Relaxed surfaces of C16TeS2 (P1)

Miller indices refer to the conventional cell with roughly a = 4.9 Å, b = 4.3 Å, c = 11.7 Å, alpha = 92.8°, beta = 90.4°, gamma = 90.0°. A slab's termination, or an adsorbate's site, needn't be the most stable one. Unless it was free, the lattice is the bulk crystal's, which may come from another functional.

A (001) slab (16 C, 2 S and 1 Te atoms), relaxed in r2SCAN+rVV10 with the first 3 atoms held:
19
Lattice="4.2528 0 0 -0.0013 4.9063 0 0 0 22.5559" pbc="T T F"
Te 2.449 4.668 10.539
S 1.058 2.912 11.494
S 2.323 1.448 12.252
C 0.545 0.016 7.065
C 3.38 0.016 7.062
C 1.252 1.242 7.067
C 2.671 1.242 7.067
C 0.545 2.468 7.072
C 3.378 2.468 7.072
C 1.251 3.695 7.069
C 2.671 3.695 7.067
C 1.446 0.086 15.441
C 2.865 0.086 15.439
C 0.738 1.312 15.442
C 3.572 1.313 15.443
C 1.445 2.539 15.439
C 2.865 2.539 15.44
C 0.738 3.766 15.436
C 3.571 3.766 15.435

A (001) slab (16 C, 2 S and 1 Te atoms), relaxed in r2SCAN+rVV10 with the first 8 atoms held:
19
Lattice="4.2528 0 0 -0.0013 4.9063 0 0 0 22.5021" pbc="T T F"
C 0.753 1.226 12.016
C 3.589 1.226 12.017
C 1.461 2.452 12.015
C 2.879 2.453 12.016
C 0.753 3.679 12.01
C 3.588 3.679 12.01
C 1.461 4.905 12.013
C 2.878 4.906 12.012
Te 2.468 4.686 7.122
S 1.08 2.938 8.103
S 2.345 1.47 8.831
C 2.794 0.003 15.374
C 4.213 0.003 15.374
C 0.668 1.23 15.374
C 2.086 1.229 15.374
C 2.794 2.456 15.374
C 4.213 2.456 15.374
C 0.667 3.683 15.374
C 2.086 3.683 15.374
